Relaxed point defects in Cu2ZnGeS4 (I-42m)

Each is one defect in a periodic cell, named by the atoms that it adds and removes. Nearby atoms may have rearranged, and its site needn't be the most stable one. Unless it was free, the lattice is the bulk crystal's, which may come from another functional.

Ni in place of one Cu atom (Cu11Ge6NiS24Zn6, charge +1, atomic moments summing to 1.8 μB), loosely relaxed in r2SCAN:
48
Lattice="2.6401 -7.9202 -5.3136 2.6401 7.9202 -5.3136 7.9202 -2.6401 5.3136" pbc="T T T"
Zn 5.299 -0.005 -10.611
Cu 5.283 -2.632 -7.969
Cu 7.898 0.022 -7.946
S 6.558 -3.991 -6.66
S 3.988 -1.28 -6.686
S 9.28 -1.267 -6.658
S 3.991 3.932 -6.682
S 6.509 1.253 -6.63
Ge 5.303 -5.324 -5.354
Zn 7.925 -2.647 -5.316
Ge 5.228 -0.054 -5.264
S 6.566 -6.559 -3.958
S 4.003 -3.971 -4.048
S 9.309 -3.989 -3.974
S 9.268 1.27 -3.961
S 4.022 6.532 -3.971
S 6.558 -1.298 -3.949
S 11.879 -1.229 -3.908
S 3.998 1.274 -3.939
S 6.565 3.995 -3.949
Ni 2.738 -5.239 -2.661
Cu 7.925 -5.249 -2.682
Cu 5.242 -2.654 -2.674
Cu 10.569 -2.613 -2.679
Cu 2.631 -0.013 -2.652
Cu 7.913 -0.01 -2.649
Cu 5.275 2.644 -2.643
Cu 10.567 2.611 -2.634
Cu 7.925 5.286 -2.633
S 9.188 -6.637 -1.379
S 6.628 -3.925 -1.364
S 9.188 -1.373 -1.35
S 1.34 1.347 -1.362
S 6.639 1.361 -1.352
S 3.917 -1.355 -1.344
S 9.22 3.927 -1.345
Zn 10.511 -5.242 -0.051
Ge 7.925 -7.89 -0.004
Zn 5.292 -5.267 0.004
Ge 2.668 -2.662 -0.006
Ge 7.907 -2.649 -0.003
Zn 5.299 -0.003 0.001
Zn 10.529 -0.043 0.027
Ge 7.929 2.629 -0.005
S 9.184 -3.916 1.355
S 6.645 -1.369 1.351
S 9.208 1.367 1.354
Cu 7.917 0.002 2.649

Ni in place of one Cu atom (Cu11Ge6NiS24Zn6, charge +3, atomic moments summing to 3.6 μB), relaxed in r2SCAN:
48
Lattice="2.6401 -7.9202 -5.3136 2.6401 7.9202 -5.3136 7.9202 -2.6401 5.3136" pbc="T T T"
Cu 7.908 0.002 -7.962
Cu 5.283 -2.647 -7.947
S 6.564 -3.999 -6.659
S 3.988 -1.281 -6.684
S 9.28 -1.278 -6.665
S 4.03 3.969 -6.732
S 6.577 1.238 -6.602
Ge 5.276 -5.298 -5.322
Zn 7.938 -2.637 -5.308
Ge 5.258 -0.035 -5.276
Zn 2.653 2.634 -5.338
Zn 7.935 2.659 -5.273
Zn 2.652 7.892 -5.307
S 6.542 -6.548 -3.959
S 3.962 -3.99 -3.997
S 9.316 -3.991 -3.967
S 11.868 -1.238 -3.956
S 3.989 1.273 -3.962
S 9.285 1.282 -3.957
S 6.556 4.008 -3.952
S 4.01 6.531 -3.972
S 6.537 -1.31 -3.942
Cu 7.923 -5.259 -2.66
Cu 10.578 -2.609 -2.666
Ni 2.732 -5.338 -2.649
Cu 5.236 -2.667 -2.638
Cu 2.616 -0.005 -2.642
Cu 7.9 0 -2.647
Cu 5.277 2.633 -2.64
Cu 10.563 2.635 -2.648
Cu 7.918 5.284 -2.642
S 9.193 -6.633 -1.384
S 6.626 -3.938 -1.36
S 3.915 -1.346 -1.356
S 9.193 -1.349 -1.368
S 1.337 1.353 -1.354
S 9.213 3.927 -1.359
S 6.639 1.364 -1.35
Ge 7.907 -7.901 -0.008
Zn 10.519 -5.249 -0.029
Ge 2.649 -2.657 -0.011
Ge 7.909 -2.633 -0.004
Zn 5.281 0.004 0.009
Ge 7.948 2.647 -0.001
S 9.181 -3.914 1.336
S 6.631 -1.363 1.343
S 9.222 1.355 1.336
Cu 7.917 -0.001 2.656

Ni in place of one Cu atom (Cu11Ge6NiS24Zn6, atomic moments summing to 1 μB), relaxed in r2SCAN:
48
Lattice="2.6401 -7.9202 -5.3136 2.6401 7.9202 -5.3136 7.9202 -2.6401 5.3136" pbc="T T T"
Cu 5.278 -2.624 -7.968
Cu 7.87 0.045 -7.954
Ni 5.274 2.644 -7.967
S 6.556 -3.993 -6.671
S 3.99 -1.279 -6.664
S 9.247 -1.264 -6.688
S 6.521 1.349 -6.665
S 4.007 3.923 -6.663
Ge 5.285 -5.288 -5.325
Zn 2.658 -2.653 -5.301
Zn 7.916 -2.635 -5.328
Zn 13.183 -2.616 -5.298
Ge 5.266 0.004 -5.308
Ge 5.281 5.26 -5.312
S 6.562 -6.56 -3.967
S 9.28 -3.996 -3.975
S 6.563 -1.271 -3.968
S 9.279 1.281 -3.964
S 6.565 4.002 -3.95
S 3.999 6.56 -3.974
S 4.017 -4.028 -3.946
S 11.819 -1.248 -3.938
S 3.997 1.275 -3.946
Cu 7.921 -5.273 -2.661
Cu 5.278 -2.637 -2.663
Cu 10.548 -2.634 -2.657
Cu 7.919 0.002 -2.651
Cu 5.276 2.642 -2.652
Cu 2.632 -0.006 -2.647
Cu 10.578 2.605 -2.619
Cu 7.919 5.288 -2.634
S 6.639 -3.917 -1.355
S 1.346 1.356 -1.354
S 6.632 1.357 -1.35
S 9.2 -6.633 -1.346
S 3.912 -1.367 -1.347
S 9.185 -1.368 -1.341
S 9.205 3.915 -1.344
Ge 7.907 -7.92 -0.011
Zn 5.293 -5.266 0.005
Ge 7.92 -2.655 0.011
Zn 5.281 -0.011 -0.002
Zn 10.54 -0.028 0.022
Ge 7.916 2.632 0.002
S 9.197 -3.933 1.362
S 6.643 -1.368 1.353
S 9.198 1.367 1.357
Cu 7.912 0.003 2.658

Ni in place of one Cu atom (Cu31Ge16NiS64Zn16, charge -1), relaxed in r2SCAN:
128
Lattice="10.5603 10.5603 0 -10.5603 10.5603 0 0 10.5603 10.6271" pbc="T T T"
Ge 2.626 2.688 0.018
Zn 0.016 5.241 0.036
Zn -5.272 5.276 0.005
Ge -7.927 7.932 0.006
Ge -2.636 7.916 0.006
Ge 2.638 7.914 0.001
Zn -5.29 10.574 0.003
Zn 5.281 10.56 0
Zn 10.546 10.606 0.037
Ge 7.929 13.171 0.019
S -3.926 9.201 1.345
S 1.355 9.196 1.35
S -6.643 11.921 1.346
S -1.363 11.919 1.347
S -3.919 14.479 1.35
S 1.358 14.48 1.348
S -1.361 17.2 1.347
S 3.919 17.2 1.346
S 1.296 3.871 1.417
S -1.362 6.633 1.354
S 3.911 6.632 1.356
S 6.642 9.204 1.354
S 3.912 11.919 1.35
S 9.245 11.968 1.412
S 6.636 14.482 1.351
S 1.356 19.765 1.357
Cu 2.619 5.257 2.649
Cu 7.937 10.584 2.646
Cu -5.286 7.93 2.66
Cu -0.003 7.918 2.663
Cu 5.278 7.923 2.656
Cu -2.645 10.564 2.655
Cu 2.638 10.559 2.66
Cu -5.283 13.203 2.655
Cu -0.001 13.204 2.658
Cu 5.279 13.206 2.657
Ni 10.548 13.209 2.658
Cu -2.641 15.848 2.658
Cu 2.641 15.845 2.656
Cu 7.935 15.831 2.675
Cu -0.002 18.488 2.661
Cu 2.615 21.15 2.669
S 9.322 14.505 3.901
S 1.233 22.461 3.898
S 1.28 6.556 3.969
S -1.281 9.281 3.964
S 3.998 9.273 3.969
S -3.997 11.842 3.969
S 1.283 11.84 3.968
S 6.567 11.842 3.957
S -6.564 14.555 3.959
S -1.279 14.559 3.967
S 3.999 14.558 3.967
S -3.997 17.122 3.969
S 1.283 17.118 3.966
S 6.564 17.12 3.962
S -1.282 19.838 3.965
S 3.992 19.846 3.961
Zn 2.628 7.912 5.311
Ge -0.005 10.564 5.319
Ge 5.285 10.571 5.306
Zn -2.641 13.203 5.321
Zn 2.642 13.205 5.322
Zn 7.961 13.217 5.28
Ge -5.287 15.837 5.306
Ge 0.002 15.844 5.32
Ge 5.284 15.845 5.314
Ge 10.514 15.83 5.297
Zn -2.631 18.493 5.312
Zn 2.64 18.488 5.32
Zn 7.917 18.483 5.319
Ge 0.039 21.139 5.29
Ge 5.271 21.124 5.314
Zn 2.598 23.751 5.282
S 6.573 14.559 6.645
S -1.28 22.395 6.648
S 3.983 22.401 6.649
S 1.28 9.285 6.666
S -1.284 11.84 6.672
S 4 11.838 6.667
S -4.006 14.561 6.665
S 1.276 14.557 6.672
S -6.561 17.118 6.662
S -1.286 17.115 6.667
S 3.999 17.121 6.659
S 9.266 17.148 6.682
S -4.004 19.842 6.663
S 1.287 19.817 6.681
S 6.552 19.84 6.661
S 1.275 25.127 6.653
Cu -0.004 7.944 7.984
Cu 2.636 10.573 7.98
Cu -0.004 13.205 7.989
Cu 5.297 13.205 7.957
Cu -7.932 15.848 7.964
Cu -2.642 15.839 7.981
Cu 2.642 15.849 7.974
Cu 7.914 15.848 7.97
Cu -5.282 18.486 7.97
Cu 0.001 18.47 7.982
Cu 5.278 18.483 7.973
Cu -2.632 21.126 7.963
Cu 2.643 21.119 7.974
Cu 7.911 21.124 7.976
Cu -0.001 23.764 7.953
Cu 5.261 23.765 7.96
S 1.363 11.922 9.292
S -1.364 14.481 9.292
S 3.951 14.491 9.258
S -3.921 17.201 9.278
S 1.357 17.184 9.294
S 6.639 17.199 9.283
S -6.639 19.76 9.277
S -1.359 19.756 9.277
S 3.924 19.756 9.286
S 9.203 19.778 9.297
S -3.915 22.475 9.273
S 1.357 22.478 9.272
S 6.613 22.471 9.266
S -1.355 25.039 9.27
S 3.916 25.047 9.277
S 1.359 27.765 9.277
Zn 5.276 15.844 10.625
Ge 7.918 18.489 10.625
Zn 0.001 21.12 10.624
Ge -2.64 23.766 10.62
Ge 2.638 23.761 10.621
Zn -0.002 26.405 10.622

Ag in place of one Cu atom (AgCu11Ge6S24Zn6, charge -2), loosely relaxed in r2SCAN:
48
Lattice="2.6401 -7.9202 -5.3136 2.6401 7.9202 -5.3136 7.9202 -2.6401 5.3136" pbc="T T T"
Cu 5.309 -2.619 -7.986
S 6.605 -3.969 -6.695
S 4.031 -1.248 -6.706
S 9.201 -1.289 -6.627
S 6.651 1.207 -6.532
S 3.929 4.071 -6.48
Ge 5.31 -5.266 -5.328
Zn 7.897 -2.645 -5.256
Ge 5.29 -0.03 -5.273
S 4.09 -3.861 -4.104
S 11.774 -1.381 -4.126
S 6.562 -6.564 -3.973
S 9.284 -4.02 -3.958
S 9.312 1.288 -3.969
S 4.003 6.613 -3.972
S 6.564 -1.272 -3.901
S 4.023 1.264 -3.937
S 6.582 4.006 -3.943
Cu 5.29 -7.903 -2.666
Ag 2.647 -5.256 -2.687
Cu 7.899 -5.274 -2.664
Cu 10.555 -2.641 -2.665
Cu 7.941 0.03 -2.655
Cu 5.296 2.645 -2.662
Cu 5.28 -2.624 -2.607
Cu 2.681 -0.013 -2.624
Cu 10.578 2.61 -2.649
Cu 7.877 5.302 -2.594
S 6.605 -3.955 -1.397
S 9.295 -1.274 -1.431
S 1.372 1.375 -1.411
S 6.644 1.366 -1.36
S 9.193 3.904 -1.401
S 9.187 -6.596 -1.343
S 3.958 -1.349 -1.291
Zn 10.579 -5.252 -0.066
Ge 7.899 -7.908 -0.045
Zn 5.358 -5.228 -0.009
Zn 5.276 0.049 0.023
Zn 10.528 -0.046 0.023
Ge 7.934 2.638 -0.004
Ge 2.676 -2.606 0.051
Ge 7.959 -2.613 0.208
S 9.199 1.378 1.38
S 9.449 -4.155 1.496
S 6.407 -1.144 1.509
Cu 7.903 0.035 2.678
Zn 7.951 -2.647 5.202

Ag in place of one Cu atom (AgCu31Ge16S64Zn16), relaxed in r2SCAN:
128
Lattice="10.5603 10.5603 0 -10.5603 10.5603 0 0 10.5603 10.6271" pbc="T T T"
Zn -5.276 5.285 0.004
Ge 2.646 7.929 0
Ge 7.916 7.925 0
Zn -5.28 10.565 0.003
Zn 0.004 10.562 0.006
Zn 5.283 10.565 0.001
Ge -2.639 13.206 0.003
Ge 2.646 13.206 0.004
Zn 0.002 15.845 0.004
S 1.469 4.036 1.236
S 9.104 11.812 1.244
S -1.357 6.64 1.337
S 3.936 6.654 1.345
S -6.646 11.93 1.34
S 6.644 14.473 1.343
S -1.361 17.204 1.349
S 1.356 19.763 1.335
S -3.919 9.203 1.352
S 1.361 9.198 1.355
S 6.625 9.189 1.352
S -1.36 11.922 1.352
S 3.925 11.923 1.354
S -3.925 14.481 1.352
S 1.361 14.48 1.353
S 3.919 17.202 1.351
Ag 0 2.669 2.649
Cu -2.666 5.319 2.632
Cu -5.283 7.93 2.646
Cu -7.894 10.537 2.628
Cu 0.002 7.919 2.659
Cu -2.636 10.565 2.66
Cu 2.644 10.567 2.658
Cu -5.286 13.207 2.66
Cu 0.001 13.207 2.659
Cu 5.288 13.209 2.662
Cu -2.638 15.846 2.655
Cu 2.64 15.849 2.658
Cu -7.878 15.879 2.69
Cu -5.279 18.484 2.673
Cu -0.003 18.496 2.653
Cu -2.674 21.099 2.681
S 1.278 6.555 3.973
S -1.276 9.275 3.964
S 4.002 9.279 3.965
S -3.997 11.843 3.963
S 1.285 11.842 3.962
S 6.566 11.844 3.978
S -6.558 14.557 3.98
S -1.277 14.562 3.962
S 4.004 14.562 3.962
S -3.992 17.121 3.964
S 1.282 17.13 3.957
S 6.552 17.138 3.963
S -1.27 19.845 3.972
S 4.013 19.829 3.966
S 9.168 14.663 4.083
S 1.388 22.306 4.066
Zn -2.638 7.922 5.317
Zn 2.641 7.92 5.314
Ge -5.278 10.565 5.312
Ge 0.003 10.564 5.31
Ge 5.279 10.562 5.315
Zn -2.638 13.205 5.312
Zn 2.643 13.207 5.312
Ge -5.274 15.851 5.317
Ge 0 15.853 5.307
Ge 5.279 15.852 5.311
Zn -2.636 18.487 5.313
Zn 2.64 18.489 5.315
Ge 0.012 21.101 5.348
Ge 10.551 15.874 5.356
Zn -2.661 23.751 5.369
Zn 2.662 23.772 5.362
S 1.283 9.282 6.662
S -1.283 11.836 6.659
S 3.999 11.839 6.66
S -4 14.563 6.661
S 1.279 14.569 6.655
S 6.546 14.576 6.681
S -6.56 17.123 6.668
S -1.286 17.12 6.663
S 3.997 17.127 6.659
S 9.28 17.151 6.7
S -3.999 19.842 6.664
S 1.278 19.815 6.693
S 6.557 19.838 6.659
S -1.27 22.396 6.682
S 4.011 22.392 6.684
S 1.273 25.128 6.681
Cu -2.651 10.567 7.963
Cu 2.642 10.566 7.968
Cu -5.288 13.226 7.964
Cu -0.001 13.209 7.952
Cu -2.643 15.849 7.971
Cu 2.644 15.849 7.962
Cu -7.916 15.852 7.98
Cu 7.92 15.853 7.981
Cu -10.541 18.498 7.983
Cu -5.277 18.488 7.973
Cu -0.018 18.479 7.978
Cu 5.281 18.485 7.969
Cu -2.641 21.123 7.977
Cu 2.64 21.119 7.98
Cu -5.267 23.746 7.958
Cu 0.005 23.766 7.99
S 3.954 14.481 9.239
S 6.613 22.482 9.248
S 1.366 11.932 9.259
S -1.362 14.472 9.264
S -3.918 17.2 9.278
S 1.374 17.216 9.259
S 6.638 17.2 9.281
S -6.635 19.765 9.276
S -1.357 19.763 9.282
S 3.93 19.762 9.28
S 9.19 19.752 9.258
S -3.915 22.477 9.281
S 1.369 22.477 9.286
S -1.358 25.045 9.282
S 3.924 25.047 9.281
S 1.365 27.763 9.283
Zn 0.013 10.543 10.577
Ge -2.665 13.192 10.592
Ge 2.669 13.218 10.584
Zn 5.279 15.84 10.623
Zn -0.009 15.867 10.578
Ge -7.913 18.485 10.625
Ge -2.642 18.489 10.625

Ru in place of one Cu atom (Cu11Ge6RuS24Zn6, charge +1, atomic moments summing to 1.7 μB), loosely relaxed in r2SCAN:
48
Lattice="2.6401 -7.9202 -5.3136 2.6401 7.9202 -5.3136 7.9202 -2.6401 5.3136" pbc="T T T"
Cu 5.281 -2.62 -7.968
Cu 7.86 0.065 -7.96
Ru 5.288 2.614 -7.968
S 6.567 -3.987 -6.687
S 3.989 -1.282 -6.675
S 9.227 -1.265 -6.713
S 3.988 3.948 -6.655
S 6.563 1.294 -6.604
Ge 5.307 -5.292 -5.361
Zn 7.916 -2.647 -5.33
Ge 5.242 -0.046 -5.259
S 6.561 -6.55 -3.972
S 4.054 -3.952 -4
S 9.291 -4.005 -3.992
S 6.58 -1.287 -3.951
S 11.774 -1.325 -4.009
S 9.284 1.256 -3.964
S 3.998 6.555 -3.974
S 4.001 1.274 -3.934
S 6.569 4.005 -3.935
Cu 7.92 -5.257 -2.678
Cu 10.536 -2.655 -2.655
Cu 5.294 -2.633 -2.637
Cu 2.633 -0.004 -2.639
Cu 7.926 -0.009 -2.64
Cu 5.288 2.639 -2.649
Cu 10.586 2.591 -2.639
Cu 7.929 5.296 -2.622
S 9.194 -6.631 -1.368
S 1.341 1.366 -1.362
S 6.64 1.352 -1.355
S 9.217 3.899 -1.377
S 6.641 -3.928 -1.343
S 3.93 -1.351 -1.349
S 9.19 -1.38 -1.342
Ge 7.886 -7.909 -0.059
Zn 10.531 -5.258 -0.027
Ge 2.684 -2.628 0.023
Ge 7.912 -2.648 0.015
Zn 10.528 -0.06 0.035
Zn 0.021 -0.026 -0.033
Zn 5.301 -0.004 0.006
Ge 7.927 2.622 -0.011
Zn 5.319 -5.24 0.056
S 9.219 1.373 1.345
S 9.201 -3.919 1.361
S 6.65 -1.36 1.362
Cu 7.924 0.025 2.641

Ru in place of one Cu atom (Cu11Ge6RuS24Zn6, charge +3), relaxed in r2SCAN:
48
Lattice="2.6401 -7.9202 -5.3136 2.6401 7.9202 -5.3136 7.9202 -2.6401 5.3136" pbc="T T T"
Cu 5.307 -2.618 -7.957
Ru 5.27 2.636 -7.966
S 9.26 -1.267 -6.666
S 6.568 1.274 -6.689
S 3.989 3.992 -6.702
S 6.564 -3.981 -6.641
S 3.991 -1.318 -6.65
Ge 5.337 -5.329 -5.335
Zn 7.927 -2.65 -5.294
Ge 5.209 -0.042 -5.255
S 9.343 -3.978 -3.964
S 4.025 6.551 -3.956
S 6.603 -6.545 -3.941
S 4 -3.989 -3.891
S 6.549 -1.281 -3.944
S 11.842 -1.285 -3.945
S 4.007 1.312 -3.946
S 9.242 1.266 -3.947
S 6.566 4.016 -3.93
Cu 5.283 -7.876 -2.658
Cu 7.947 -5.216 -2.68
Cu 10.602 -2.632 -2.659
Cu 10.56 2.611 -2.662
Cu 5.265 -2.636 -2.634
Cu 2.647 0.027 -2.648
Cu 7.906 -0.026 -2.627
Cu 5.3 2.657 -2.624
S 9.208 -6.616 -1.357
S 9.197 -1.375 -1.353
S 1.358 1.388 -1.352
S 9.239 3.927 -1.358
S 6.651 -3.914 -1.343
S 3.937 -1.31 -1.342
S 6.655 1.37 -1.339
Zn 0.093 -0.043 -0.051
Ge 7.874 -7.845 -0.048
Zn 5.324 -5.201 0.049
Zn 10.484 -5.228 0.003
Ge 2.722 -2.591 0.032
Ge 7.915 -2.626 0.023
Zn 10.504 -0.055 0.028
Zn 5.336 0.008 0.022
Ge 7.956 2.628 -0.002
S 9.195 -3.887 1.384
S 6.661 -1.348 1.378
S 9.25 1.385 1.354
Cu 7.938 0.051 2.644
Cu 5.305 -2.616 2.701

Ru in place of one Cu atom (Cu11Ge6RuS24Zn6, charge -1), loosely relaxed in r2SCAN:
48
Lattice="2.6401 -7.9202 -5.3136 2.6401 7.9202 -5.3136 7.9202 -2.6401 5.3136" pbc="T T T"
Zn 5.402 -0.049 -10.487
Cu 5.387 -2.551 -8.06
S 6.506 1.456 -6.821
S 6.601 -3.961 -6.709
S 4.018 -1.289 -6.686
S 9.268 -1.194 -6.702
S 3.444 3.841 -6.404
Zn 7.948 -2.598 -5.373
Ge 5.27 0.077 -5.381
Ge 5.34 -5.247 -5.336
Zn 2.684 -2.641 -5.297
Ge 10.592 -0.01 -5.284
Zn 7.92 2.582 -5.305
S 6.621 -1.188 -4.052
S 4.172 6.432 -4.121
S 6.595 -6.517 -3.952
S 9.307 -3.926 -3.986
S 9.277 1.261 -3.972
S 6.639 3.945 -3.953
S 4.094 -3.948 -3.926
S 11.951 -1.149 -3.875
S 4.007 1.278 -3.926
Cu 5.187 -7.915 -2.768
Cu 7.954 -5.223 -2.67
Cu 10.632 -2.57 -2.675
Cu 5.393 -2.511 -2.712
Cu 5.317 2.643 -2.65
Cu 2.652 0.001 -2.614
Cu 7.946 -0.007 -2.615
Cu 10.604 2.602 -2.612
Cu 7.91 5.294 -2.616
Ru 2.58 -4.75 -2.355
S 6.598 -3.943 -1.367
S 4.042 -1.277 -1.374
S 9.191 -6.603 -1.312
S 9.136 -1.459 -1.309
S 1.374 1.362 -1.319
S 6.67 1.366 -1.318
S 9.226 3.968 -1.307
Ge 2.909 -3.139 -0.501
Ge 7.859 -2.728 0.028
Zn 5.301 0.012 0.038
Ge 7.942 2.66 0.021
Zn 10.239 -0.206 0.283
S 9.21 -3.945 1.399
S 6.656 -1.378 1.379
S 9.107 1.423 1.502
Cu 7.876 -0.027 2.746

Ru in place of one Cu atom (Cu11Ge6RuS24Zn6, charge -3), loosely relaxed in r2SCAN:
48
Lattice="2.6401 -7.9202 -5.3136 2.6401 7.9202 -5.3136 7.9202 -2.6401 5.3136" pbc="T T T"
Ru 4.658 2.636 -8.261
Cu 5.345 -2.629 -7.97
Cu 7.895 0.098 -7.815
S 6.301 1.477 -6.907
S 6.74 -3.921 -6.729
S 3.863 4.06 -6.69
S 4.045 -1.334 -6.605
S 9.362 -1.046 -6.51
Zn 7.785 2.611 -5.467
Zn 8.067 -2.529 -5.372
Ge 5.284 -5.115 -5.314
Zn 2.671 -2.641 -5.312
Ge 5.418 0.004 -5.332
Zn 2.685 2.622 -5.306
S 11.902 -1.854 -4.188
S 6.519 -6.544 -3.98
S 9.269 -4.036 -3.966
S 4.035 1.285 -3.978
S 9.059 1.372 -4.012
S 6.627 4.042 -4.002
S 6.586 -1.433 -3.898
S 4.088 6.587 -3.943
S 3.742 -4.083 -3.825
Cu 7.878 -5.303 -2.678
Cu 5.173 -2.754 -2.681
Cu 7.897 -0.055 -2.66
Cu 2.658 0.014 -2.696
Cu 5.338 2.649 -2.73
Cu 10.414 2.681 -2.733
Cu 10.609 -2.685 -2.566
Cu 7.795 5.445 -2.566
S 9.228 -6.562 -1.352
S 6.618 -3.928 -1.377
S 3.945 -1.33 -1.361
S 1.407 1.393 -1.392
S 9.1 3.923 -1.425
S 9.238 -1.372 -1.346
S 6.635 1.338 -1.343
Zn 0.213 -0.193 -0.198
Ge 2.641 -2.639 -0.01
Ge 7.889 -2.634 -0.005
Zn 5.248 0.042 0.021
Ge 7.919 2.641 0.002
Ge 8.34 -7.667 0.523
S 9.177 -3.907 1.349
S 6.621 -1.333 1.359
S 9.225 1.38 1.351
Cu 7.905 0.033 2.678

Ru in place of one Cu atom (Cu11Ge6RuS24Zn6, charge -2, atomic moments summing to 0.8 μB), loosely relaxed in r2SCAN:
48
Lattice="2.6401 -7.9202 -5.3136 2.6401 7.9202 -5.3136 7.9202 -2.6401 5.3136" pbc="T T T"
Ru 4.705 2.591 -8.237
Cu 5.332 -2.638 -7.978
Cu 7.911 0.054 -7.82
S 6.368 1.402 -6.804
S 6.658 -3.943 -6.677
S 3.925 4.088 -6.689
S 4.022 -1.326 -6.629
S 9.38 -1.069 -6.51
Zn 8.047 -2.516 -5.388
Ge 5.309 0.017 -5.352
Ge 5.276 -5.191 -5.3
Zn 2.658 -2.638 -5.317
Zn 2.67 2.659 -5.336
S 11.901 -1.866 -4.167
S 6.511 -6.558 -3.957
S 9.24 -4.038 -3.98
S 6.536 -1.299 -3.974
S 4.024 1.297 -3.984
S 9.134 1.358 -3.994
S 6.625 4.021 -3.978
S 3.8 -4.084 -3.871
S 4.086 6.567 -3.944
Cu 7.868 -5.294 -2.663
Cu 5.19 -2.693 -2.725
Cu 2.659 0.016 -2.684
Cu 7.897 -0.012 -2.666
Cu 5.316 2.661 -2.686
Cu 10.551 -2.698 -2.599
Cu 7.808 5.435 -2.575
S 9.231 -6.563 -1.359
S 6.608 -3.89 -1.395
S 9.214 -1.356 -1.368
S 3.933 -1.341 -1.357
S 1.392 1.389 -1.39
S 9.108 3.918 -1.431
S 6.615 1.34 -1.333
Zn 0.202 -0.214 -0.198
Zn 5.219 -5.305 -0.104
Ge 2.669 -2.647 0.016
Ge 7.89 -2.623 -0.015
Zn 5.243 0.025 0.029
Ge 7.912 2.648 -0.011
Ge 8.392 -7.684 0.516
S 9.183 -3.888 1.335
S 9.217 1.384 1.34
S 6.627 -1.34 1.357
Cu 7.814 -5.224 2.593
Cu 7.906 0.033 2.669

Ru in place of one Cu atom (Cu11Ge6RuS24Zn6, atomic moments summing to 2.5 μB), loosely relaxed in r2SCAN:
48
Lattice="2.6401 -7.9202 -5.3136 2.6401 7.9202 -5.3136 7.9202 -2.6401 5.3136" pbc="T T T"
Cu 5.281 -2.625 -7.966
S 6.581 -3.99 -6.693
S 3.994 -1.283 -6.664
S 9.248 -1.289 -6.696
S 6.608 1.244 -6.621
S 3.927 4.029 -6.629
Ge 5.305 -5.279 -5.349
Zn 7.925 -2.649 -5.326
Ge 5.292 -0.039 -5.283
Ge 10.533 -0.014 -5.347
Zn 2.63 2.605 -5.278
Ge 5.269 5.297 -5.298
S 6.574 -6.551 -3.978
S 4.043 -3.953 -4.003
S 9.285 -4.013 -3.977
S 11.792 -1.329 -3.998
S 4.017 1.265 -3.951
S 9.287 1.262 -3.962
S 6.561 4.012 -3.968
S 3.992 6.581 -3.957
S 6.582 -1.308 -3.939
Cu 5.28 -7.898 -2.677
Ru 2.637 -5.274 -2.655
Cu 7.92 -5.27 -2.662
Cu 10.541 -2.655 -2.652
Cu 5.295 2.639 -2.67
Cu 10.538 2.648 -2.66
Cu 5.285 -2.646 -2.631
Cu 2.643 -0.001 -2.646
Cu 7.929 -0.009 -2.647
S 9.191 -6.64 -1.353
S 1.352 1.357 -1.358
S 6.641 1.355 -1.358
S 9.186 3.923 -1.358
S 6.642 -3.93 -1.34
S 3.923 -1.358 -1.343
S 9.199 -1.369 -1.337
Zn 5.3 -5.27 0.03
Zn 10.54 -5.267 -0.021
Ge 7.919 -2.647 0.009
Zn 5.292 -0.004 -0.004
Ge 7.925 2.627 -0.006
S 9.199 -3.916 1.36
S 6.647 -1.362 1.352
S 9.202 1.367 1.359
Cu 5.277 -2.631 2.66
Cu 7.916 0.007 2.658
Zn 7.925 -2.65 5.295

Ru in place of one Cu atom (Cu11Ge6RuS24Zn6, charge +2, atomic moments summing to 0.8 μB), loosely relaxed in r2SCAN:
48
Lattice="2.6401 -7.9202 -5.3136 2.6401 7.9202 -5.3136 7.9202 -2.6401 5.3136" pbc="T T T"
Cu 5.292 -2.622 -7.966
S 6.573 -3.981 -6.671
S 3.993 -1.285 -6.679
S 9.259 -1.267 -6.676
S 4.007 3.953 -6.699
S 6.575 1.236 -6.58
Ge 5.316 -5.314 -5.377
Zn 7.931 -2.653 -5.31
Ge 5.221 -0.073 -5.228
S 6.564 -6.543 -3.964
S 3.977 -3.961 -4.031
S 9.339 -3.982 -3.976
S 11.881 -1.268 -3.963
S 4.022 6.544 -3.969
S 6.552 -1.326 -3.92
S 9.281 1.244 -3.941
S 4 1.281 -3.933
S 6.575 4.001 -3.928
Ru 2.727 -5.303 -2.652
Cu 7.927 -5.225 -2.703
Cu 5.225 -2.692 -2.658
Cu 10.595 -2.609 -2.692
Cu 2.634 -0.011 -2.652
Cu 5.251 -7.872 -2.641
Cu 7.908 -0.029 -2.636
Cu 5.291 2.641 -2.639
Cu 10.575 2.603 -2.64
S 9.191 -6.625 -1.398
S 9.197 -1.383 -1.353
S 1.351 1.372 -1.383
S 9.231 3.919 -1.365
S 6.632 -3.937 -1.35
S 3.924 -1.35 -1.348
S 6.648 1.36 -1.348
Ge 7.905 -7.871 -0.053
Zn 10.471 -5.215 -0.07
Zn 0.072 -0.037 -0.052
Ge 2.702 -2.636 0.025
Ge 7.905 -2.641 0.004
Zn 10.528 -0.06 0.022
Zn 5.304 0.002 0.006
Ge 7.951 2.619 -0.01
Zn 5.341 -5.236 0.078
S 9.243 1.372 1.344
S 9.185 -3.91 1.358
S 6.649 -1.356 1.352
Cu 7.929 0.031 2.625
Cu 5.298 -2.619 2.691
